Relaxed point defects in GeSnSe2 (R3m)

Each is one defect in a periodic cell, named by the atoms that it adds and removes. Nearby atoms may have rearranged, and its site needn't be the most stable one. Unless it was free, the lattice is the bulk crystal's, which may come from another functional.

Se in place of one Sn atom (Ge12Se25Sn11, charge +1, atomic moments summing to 0.7 μB), loosely relaxed in r2SCAN:
48
Lattice="-8.1268 2.346 -7.2528 -2.0317 -8.211 -7.2528 -10.1585 1.173 7.2528" pbc="T T T"
Sn -10.185 -3.524 -10.863
Se -6.027 -5.844 -9.368
Se -8.088 -2.288 -9.382
Se -10.096 -5.814 -9.309
Se -12.134 -2.302 -9.301
Ge -8.219 -4.756 -7.35
Ge -12.228 -4.734 -7.37
Ge -16.313 -4.702 -7.29
Ge -10.184 -1.276 -7.239
Ge -8.18 2.299 -7.225
Se -5.955 -3.431 -6.192
Se -14.211 -3.519 -6.07
Se -8.125 -6.997 -6
Se -4.047 -6.951 -5.996
Se -10.131 -3.555 -6.007
Se -18.268 -3.51 -5.98
Se -8.015 -0.016 -6.003
Se -12.084 0.05 -5.862
Sn -12.185 -2.351 -3.753
Sn -14.224 1.185 -3.762
Sn -14.223 -5.893 -3.694
Sn -16.272 -2.361 -3.689
Sn -10.179 1.161 -3.732
Sn -6.156 -5.8 -3.599
Sn -8.108 -2.438 -3.603
Sn -4.093 -2.364 -3.638
Sn -6.117 1.158 -3.613
Se -10.618 -6.104 -3.192
Se -14.146 -1.119 -2.281
Se -10.118 -1.16 -2.201
Se -2.008 -1.16 -2.167
Se -12.149 2.395 -2.196
Se -6.059 -1.133 -2.061
Se -12.189 -4.691 -1.964
Se -16.293 2.364 -2.006
Se -7.943 -4.585 -1.874
Ge -6.235 -3.613 -0.15
Ge -14.24 -3.588 -0.088
Ge -16.274 0.032 -0.092
Ge -8.127 -0.042 -0.109
Ge -10.194 -3.586 -0.017
Ge -12.2 -0.017 -0.049
Ge -4.136 -0.001 0.022
Se -10.158 1.16 1.113
Se -8.093 -2.324 1.218
Se -12.112 -2.29 1.285
Se -14.131 1.23 1.278
Sn -10.195 -1.181 3.527

Ge in place of one Se atom (Ge13Se23Sn12, charge -2), relaxed in r2SCAN:
48
Lattice="-8.1268 2.346 -7.2528 -2.0317 -8.211 -7.2528 -10.1585 1.173 7.2528" pbc="T T T"
Ge -10.096 -5.845 -14.41
Sn -10.067 -3.618 -11.029
Se -8.081 -2.334 -9.454
Se -10.11 -5.823 -9.384
Se -6.075 -5.83 -9.431
Se -12.196 -2.323 -9.305
Ge -12.254 -4.7 -7.332
Ge -8.172 -4.737 -7.343
Ge -10.18 -1.198 -7.319
Ge -16.437 -4.672 -7.182
Se -8.064 -7.01 -6.057
Se -6.056 -3.503 -6.059
Se -4.059 -6.966 -6.017
Se -14.154 -3.505 -6.025
Se -10.101 -3.475 -6.047
Se -12.107 0.05 -6.018
Se -8.053 -0.025 -6.022
Ge -18.29 -3.523 -5.806
Sn -16.402 -2.443 -3.845
Sn -6.136 1.283 -3.759
Sn -14.242 -5.904 -3.708
Sn -10.174 1.166 -3.697
Sn -10.178 -5.879 -3.629
Sn -6.114 -5.858 -3.591
Sn -12.239 -2.372 -3.627
Sn -8.127 -2.362 -3.594
Sn -4.122 -2.387 -3.622
Sn -14.268 1.147 -3.605
Se -2.023 -1.162 -2.156
Se -12.157 -4.687 -2.096
Se -14.159 -1.126 -2.067
Se -10.126 -1.112 -2.127
Se -16.229 2.393 -2.072
Se -12.121 2.36 -2.12
Se -8.124 -4.672 -2.015
Se -6.077 -1.179 -2.049
Ge -14.26 -3.527 -0.068
Ge -6.099 -3.538 -0.097
Ge -16.266 -0.057 -0.07
Ge -12.264 -0.054 -0.102
Ge -8.158 -0.072 -0.071
Ge -4.082 -0.029 -0.077
Ge -10.202 -3.695 0.073
Se -8.09 -2.299 1.242
Se -14.192 1.167 1.24
Se -10.094 1.214 1.232
Se -12.172 -2.305 1.252
Sn -10.198 -1.173 3.542

Sn in place of one Se atom (Ge12Se23Sn13, charge -2), loosely relaxed in r2SCAN:
48
Lattice="-8.1268 2.346 -7.2528 -2.0317 -8.211 -7.2528 -10.1585 1.173 7.2528" pbc="T T T"
Sn -10.077 -3.615 -10.954
Se -6.08 -5.824 -9.41
Se -8.073 -2.342 -9.436
Se -10.114 -5.822 -9.349
Se -12.245 -2.306 -9.26
Ge -12.227 -4.696 -7.304
Ge -8.167 -4.739 -7.34
Ge -10.174 -1.195 -7.315
Ge -16.306 -4.759 -7.246
Ge -8.189 2.299 -7.241
Se -6.058 -3.507 -6.073
Se -8.064 -7.021 -6.047
Se -4.092 -6.98 -6.04
Se -14.128 -3.537 -6.02
Se -10.106 -3.47 -6.031
Se -8.076 -0.045 -6.044
Se -12.1 0.055 -6.012
Sn -18.294 -3.525 -5.829
Sn -16.355 -2.419 -3.78
Sn -14.24 -5.903 -3.74
Sn -10.161 1.173 -3.733
Sn -6.145 1.281 -3.687
Sn -10.171 -5.88 -3.621
Sn -6.112 -5.851 -3.601
Sn -12.233 -2.368 -3.631
Sn -8.118 -2.362 -3.606
Sn -4.143 -2.397 -3.603
Sn -14.26 1.15 -3.602
Se -2.037 -1.171 -2.186
Se -10.126 -1.103 -2.166
Se -12.11 2.354 -2.156
Se -12.165 -4.687 -2.105
Se -16.228 2.386 -2.076
Se -8.122 -4.669 -2.026
Se -6.088 -1.225 -1.999
Se -14.147 -1.121 -2.034
Ge -14.263 -3.527 -0.085
Ge -6.087 -3.53 -0.1
Ge -16.267 -0.066 -0.089
Ge -12.264 -0.056 -0.108
Ge -4.078 -0.025 -0.08
Ge -10.208 -3.534 0.013
Ge -8.146 -0.05 -0.046
Se -14.183 1.135 1.234
Se -12.191 -2.284 1.255
Se -8.107 -2.258 1.251
Se -10.096 1.217 1.278
Sn -10.195 -1.171 3.513
